Relaxed surfaces of Cr3O5 (Cmcm)

Miller indices refer to the conventional cell with roughly a = 3.7 Å, b = 9.6 Å, c = 9.6 Å. A slab's termination, or an adsorbate's site, needn't be the most stable one. Unless it was free, the lattice is the bulk crystal's, which may come from another functional.

A (110) slab with H added as an adsorbate (18 Cr, 1 H and 30 O atoms, net moment 49 μB), relaxed in RPBE with the first 32 atoms held:
49
Lattice="5.1811 0 0 0 9.7451 0 0 0 23.5952" pbc="T T F"
O 1.1 5.588 5.974
O 1.1 9.029 5.974
O 1.698 2.436 6.284
Cr 2.092 7.309 6.506
Cr 2.495 0.599 6.571
Cr 2.495 4.273 6.571
O 3.408 5.985 6.746
O 3.408 8.633 6.746
O 4.3 1.128 7.024
O 4.3 3.745 7.024
Cr 5.083 5.455 7.429
Cr 5.083 9.163 7.429
Cr 0.328 2.436 7.609
O 0.772 7.309 7.91
O 1.388 0.678 8.13
O 1.388 4.195 8.13
O 4.754 5.563 9.44
O 4.754 9.054 9.44
O 0.16 2.436 9.673
Cr 0.678 7.309 9.878
Cr 1.104 0.584 10.047
Cr 1.104 4.289 10.047
O 1.919 5.988 10.37
O 1.919 8.63 10.37
O 2.813 1.115 10.725
O 2.813 3.757 10.725
Cr 3.628 5.456 11.048
Cr 3.628 9.161 11.048
Cr 4.054 2.436 11.217
O 4.573 7.309 11.422
O 5.16 0.691 11.655
O 5.16 4.182 11.655
O 3.312 5.553 12.962
O 3.34 9.099 12.998
O 3.93 2.423 13.213
Cr 4.378 7.291 13.465
Cr 4.855 0.598 13.602
Cr 4.793 4.292 13.654
O 0.408 5.999 14.04
O 0.405 8.615 14.104
O 1.362 1.093 14.407
O 1.272 3.762 14.41
Cr 2.209 5.476 14.53
Cr 2.166 9.061 14.511
Cr 2.597 2.502 14.622
O 2.996 7.285 14.834
O 3.6 4.195 15.153
O 3.708 0.718 15.317
H 4.22 0.624 16.135

A (110) slab with OH added as an adsorbate (18 Cr, 1 H and 31 O atoms, net moment 47 μB), relaxed in RPBE with the first 32 atoms held:
50
Lattice="5.1811 0 0 0 9.7451 0 0 0 23.5952" pbc="T T F"
O 1.1 5.588 5.974
O 1.1 9.029 5.974
O 1.698 2.436 6.284
Cr 2.092 7.309 6.506
Cr 2.495 0.599 6.571
Cr 2.495 4.273 6.571
O 3.408 5.985 6.746
O 3.408 8.633 6.746
O 4.3 1.128 7.024
O 4.3 3.745 7.024
Cr 5.083 5.455 7.429
Cr 5.083 9.163 7.429
Cr 0.328 2.436 7.609
O 0.772 7.309 7.91
O 1.388 0.678 8.13
O 1.388 4.195 8.13
O 4.754 5.563 9.44
O 4.754 9.054 9.44
O 0.16 2.436 9.673
Cr 0.678 7.309 9.878
Cr 1.104 0.584 10.047
Cr 1.104 4.289 10.047
O 1.919 5.988 10.37
O 1.919 8.63 10.37
O 2.813 1.115 10.725
O 2.813 3.757 10.725
Cr 3.628 5.456 11.048
Cr 3.628 9.161 11.048
Cr 4.054 2.436 11.217
O 4.573 7.309 11.422
O 5.16 0.691 11.655
O 5.16 4.182 11.655
O 3.354 5.541 12.95
O 3.35 9.076 12.965
O 3.98 2.438 13.172
Cr 4.41 7.345 13.473
Cr 4.844 0.551 13.643
Cr 4.848 4.301 13.657
O 0.454 6.01 14.037
O 0.453 8.62 13.994
O 1.377 1.09 14.276
O 1.336 3.761 14.339
Cr 2.251 5.483 14.506
Cr 2.668 2.446 14.574
Cr 2.216 9.191 14.748
O 3.085 7.288 14.757
O 3.684 0.756 15.109
O 3.646 4.161 15.101
O 1.728 9.013 16.495
H 2.466 9.267 17.08

A (110) slab (18 Cr and 30 O atoms, net moment 48 μB), relaxed in RPBE with the first 32 atoms held:
48
Lattice="5.1811 0 0 0 9.7451 0 0 0 23.5952" pbc="T T F"
O 1.1 5.588 5.974
O 1.1 9.029 5.974
O 1.698 2.436 6.284
Cr 2.092 7.309 6.506
Cr 2.495 0.599 6.571
Cr 2.495 4.273 6.571
O 3.408 5.985 6.746
O 3.408 8.633 6.746
O 4.3 1.128 7.024
O 4.3 3.745 7.024
Cr 5.083 5.455 7.429
Cr 5.083 9.163 7.429
Cr 0.328 2.436 7.609
O 0.772 7.309 7.91
O 1.388 0.678 8.13
O 1.388 4.195 8.13
O 4.754 5.563 9.44
O 4.754 9.054 9.44
O 0.16 2.436 9.673
Cr 0.678 7.309 9.878
Cr 1.104 0.584 10.047
Cr 1.104 4.289 10.047
O 1.919 5.988 10.37
O 1.919 8.63 10.37
O 2.813 1.115 10.725
O 2.813 3.757 10.725
Cr 3.628 5.456 11.048
Cr 3.628 9.161 11.048
Cr 4.054 2.436 11.217
O 4.573 7.309 11.422
O 5.16 0.691 11.655
O 5.16 4.182 11.655
O 3.346 5.551 12.965
O 3.342 9.066 12.963
O 3.961 2.437 13.185
Cr 4.405 7.308 13.486
Cr 4.83 0.581 13.664
Cr 4.832 4.287 13.666
O 0.433 6.001 14.073
O 0.433 8.616 14.071
O 1.327 3.76 14.346
O 1.325 1.11 14.351
Cr 2.239 5.47 14.524
Cr 2.238 9.146 14.525
Cr 2.644 2.434 14.592
O 3.038 7.31 14.811
O 3.634 0.717 15.122
O 3.635 4.156 15.123
